Relaxed structures: Ti3Ga5

In Ti3Ga5, every Ti atom was replaced by Zr or Hf. Each began in the structure of Ti3Ga5, and the atoms and the lattice relaxed within its symmetry.

Ti3Ga5 (Pmmm), relaxed in vdW-DF3-opt1 (Quantum ESPRESSO):
{"group": "Pmmm", "cell": {"a": 3.806, "b": 3.966, "c": 8.074}, "sites": [["Ga", "1c", 0, 0, 0.5], ["Ga", "1f", 0.5, 0.5, 0], ["Ga", "1h", 0.5, 0.5, 0.5], ["Ga", "2r", 0, 0.5, 0.2335], ["Ti", "1a", 0, 0, 0], ["Ti", "2s", 0.5, 0, 0.2697]]}

Ti3Ga5 (Pmmm), relaxed in LDA (VASP):
{"group": "Pmmm", "cell": {"a": 3.766, "b": 3.921, "c": 7.959}, "sites": [["Ga", "1c", 0, 0, 0.5], ["Ga", "1f", 0.5, 0.5, 0], ["Ga", "1h", 0.5, 0.5, 0.5], ["Ga", "2r", 0, 0.5, 0.2346], ["Ti", "1a", 0, 0, 0], ["Ti", "2s", 0.5, 0, 0.2693]]}

Ti3Ga5 (Pmmm), relaxed in r2SCAN+SOC (our DFT code):
{"group": "Pmmm", "cell": {"a": 3.831, "b": 3.993, "c": 8.075}, "sites": [["Ga", "1c", 0, 0, 0.5], ["Ga", "1f", 0.5, 0.5, 0], ["Ga", "1h", 0.5, 0.5, 0.5], ["Ga", "2r", 0, 0.5, 0.2346], ["Ti", "1a", 0, 0, 0], ["Ti", "2s", 0.5, 0, 0.2697]]}

Ti3Ga5 (Pmmm), relaxed in HSE12 (our DFT code):
{"group": "Pmmm", "cell": {"a": 3.841, "b": 4.0, "c": 8.021}, "sites": [["Ga", "1c", 0, 0, 0.5], ["Ga", "1f", 0.5, 0.5, 0], ["Ga", "1h", 0.5, 0.5, 0.5], ["Ga", "2r", 0, 0.5, 0.2349], ["Ti", "1a", 0, 0, 0], ["Ti", "2s", 0.5, 0, 0.268]]}

Ti3Ga5 (Pmmm), relaxed in BLYP (SIESTA):
{"group": "Pmmm", "cell": {"a": 3.919, "b": 4.09, "c": 8.38}, "sites": [["Ga", "1c", 0, 0, 0.5], ["Ga", "1f", 0.5, 0.5, 0], ["Ga", "1h", 0.5, 0.5, 0.5], ["Ga", "2r", 0, 0.5, 0.2292], ["Ti", "1a", 0, 0, 0], ["Ti", "2s", 0.5, 0, 0.2707]]}

Zr3Ga5 (Pmmm), relaxed in r2SCAN+SOC (our DFT code):
{"group": "Pmmm", "cell": {"a": 3.987, "b": 4.162, "c": 8.678}, "sites": [["Ga", "1c", 0, 0, 0.5], ["Ga", "1f", 0.5, 0.5, 0], ["Ga", "1h", 0.5, 0.5, 0.5], ["Ga", "2r", 0, 0.5, 0.2348], ["Zr", "1a", 0, 0, 0], ["Zr", "2s", 0.5, 0, 0.2767]]}

Zr3Ga5 (Pmmm), relaxed in HSE06 (our DFT code):
{"group": "Pmmm", "cell": {"a": 3.997, "b": 4.171, "c": 8.66}, "sites": [["Ga", "1c", 0, 0, 0.5], ["Ga", "1f", 0.5, 0.5, 0], ["Ga", "1h", 0.5, 0.5, 0.5], ["Ga", "2r", 0, 0.5, 0.2347], ["Zr", "1a", 0, 0, 0], ["Zr", "2s", 0.5, 0, 0.2765]]}

Zr3Ga5 (Pmmm), relaxed in HSE12 (our DFT code):
{"group": "Pmmm", "cell": {"a": 3.992, "b": 4.17, "c": 8.643}, "sites": [["Ga", "1c", 0, 0, 0.5], ["Ga", "1f", 0.5, 0.5, 0], ["Ga", "1h", 0.5, 0.5, 0.5], ["Ga", "2r", 0, 0.5, 0.2345], ["Zr", "1a", 0, 0, 0], ["Zr", "2s", 0.5, 0, 0.2766]]}

Zr3Ga5 (Pmmm), relaxed in BLYP (SIESTA):
{"group": "Pmmm", "cell": {"a": 4.059, "b": 4.267, "c": 8.977}, "sites": [["Ga", "1c", 0, 0, 0.5], ["Ga", "1f", 0.5, 0.5, 0], ["Ga", "1h", 0.5, 0.5, 0.5], ["Ga", "2r", 0, 0.5, 0.2302], ["Zr", "1a", 0, 0, 0], ["Zr", "2s", 0.5, 0, 0.2776]]}

Hf3Ga5 (Pmmm), relaxed in vdW-DF3-opt1 (Quantum ESPRESSO):
{"group": "Pmmm", "cell": {"a": 3.918, "b": 4.106, "c": 8.572}, "sites": [["Ga", "1c", 0, 0, 0.5], ["Ga", "1f", 0.5, 0.5, 0], ["Ga", "1h", 0.5, 0.5, 0.5], ["Ga", "2r", 0, 0.5, 0.2329], ["Hf", "1a", 0, 0, 0], ["Hf", "2s", 0.5, 0, 0.275]]}

Hf3Ga5 (Pmmm), relaxed in LDA (VASP):
{"group": "Pmmm", "cell": {"a": 3.883, "b": 4.063, "c": 8.459}, "sites": [["Ga", "1c", 0, 0, 0.5], ["Ga", "1f", 0.5, 0.5, 0], ["Ga", "1h", 0.5, 0.5, 0.5], ["Ga", "2r", 0, 0.5, 0.2338], ["Hf", "1a", 0, 0, 0], ["Hf", "2s", 0.5, 0, 0.2748]]}

Hf3Ga5 (Pmmm), relaxed in r2SCAN+SOC (our DFT code):
{"group": "Pmmm", "cell": {"a": 3.938, "b": 4.131, "c": 8.601}, "sites": [["Ga", "1c", 0, 0, 0.5], ["Ga", "1f", 0.5, 0.5, 0], ["Ga", "1h", 0.5, 0.5, 0.5], ["Ga", "2r", 0, 0.5, 0.2328], ["Hf", "1a", 0, 0, 0], ["Hf", "2s", 0.5, 0, 0.276]]}

Hf3Ga5 (Pmmm), relaxed in HSE06 (our DFT code):
{"group": "Pmmm", "cell": {"a": 3.975, "b": 4.155, "c": 8.593}, "sites": [["Ga", "1c", 0, 0, 0.5], ["Ga", "1f", 0.5, 0.5, 0], ["Ga", "1h", 0.5, 0.5, 0.5], ["Ga", "2r", 0, 0.5, 0.2334], ["Hf", "1a", 0, 0, 0], ["Hf", "2s", 0.5, 0, 0.2756]]}

Hf3Ga5 (Pmmm), relaxed in HSE12 (our DFT code):
{"group": "Pmmm", "cell": {"a": 3.973, "b": 4.153, "c": 8.574}, "sites": [["Ga", "1c", 0, 0, 0.5], ["Ga", "1f", 0.5, 0.5, 0], ["Ga", "1h", 0.5, 0.5, 0.5], ["Ga", "2r", 0, 0.5, 0.2332], ["Hf", "1a", 0, 0, 0], ["Hf", "2s", 0.5, 0, 0.2757]]}

Hf3Ga5 (Pmmm), relaxed in BLYP (SIESTA):
{"group": "Pmmm", "cell": {"a": 4.019, "b": 4.235, "c": 8.905}, "sites": [["Ga", "1c", 0, 0, 0.5], ["Ga", "1f", 0.5, 0.5, 0], ["Ga", "1h", 0.5, 0.5, 0.5], ["Ga", "2r", 0, 0.5, 0.2289], ["Hf", "1a", 0, 0, 0], ["Hf", "2s", 0.5, 0, 0.276]]}

Zr3Ga5 (Pmmm), held on the lattice of Ti3Ga5, relaxed in PBEsol (our DFT code):
{"group": "Pmmm", "cell": {"a": 3.806, "b": 3.963, "c": 8.043}, "sites": [["Ga", "1c", 0, 0, 0.5], ["Ga", "1f", 0.5, 0.5, 0], ["Ga", "1h", 0.5, 0.5, 0.5], ["Ga", "2r", 0, 0.5, 0.2433], ["Zr", "1a", 0, 0, 0], ["Zr", "2s", 0.5, 0, 0.2723]]}

Zr3Ga5 (Pmmm), held on the lattice of Ti3Ga5, relaxed in r2SCAN+SOC (our DFT code):
{"group": "Pmmm", "cell": {"a": 3.831, "b": 3.993, "c": 8.074}, "sites": [["Ga", "1c", 0, 0, 0.5], ["Ga", "1f", 0.5, 0.5, 0], ["Ga", "1h", 0.5, 0.5, 0.5], ["Ga", "2r", 0, 0.5, 0.2431], ["Zr", "1a", 0, 0, 0], ["Zr", "2s", 0.5, 0, 0.2732]]}

Zr3Ga5 (Pmmm), held on the lattice of Ti3Ga5, relaxed in HSE06 (our DFT code):
{"group": "Pmmm", "cell": {"a": 3.847, "b": 4.004, "c": 8.048}, "sites": [["Ga", "1c", 0, 0, 0.5], ["Ga", "1f", 0.5, 0.5, 0], ["Ga", "1h", 0.5, 0.5, 0.5], ["Ga", "2r", 0, 0.5, 0.2428], ["Zr", "1a", 0, 0, 0], ["Zr", "2s", 0.5, 0, 0.2728]]}

Zr3Ga5 (Pmmm), held on the lattice of Ti3Ga5, relaxed in HSE12 (our DFT code):
{"group": "Pmmm", "cell": {"a": 3.841, "b": 4.001, "c": 8.02}, "sites": [["Ga", "1c", 0, 0, 0.5], ["Ga", "1f", 0.5, 0.5, 0], ["Ga", "1h", 0.5, 0.5, 0.5], ["Ga", "2r", 0, 0.5, 0.2429], ["Zr", "1a", 0, 0, 0], ["Zr", "2s", 0.5, 0, 0.2729]]}

Zr3Ga5 (Pmmm), held on the lattice of Ti3Ga5, relaxed in BLYP (SIESTA):
{"group": "Pmmm", "cell": {"a": 3.919, "b": 4.09, "c": 8.382}, "sites": [["Ga", "1c", 0, 0, 0.5], ["Ga", "1f", 0.5, 0.5, 0], ["Ga", "1h", 0.5, 0.5, 0.5], ["Ga", "2r", 0, 0.5, 0.238], ["Zr", "1a", 0, 0, 0], ["Zr", "2s", 0.5, 0, 0.2741]]}
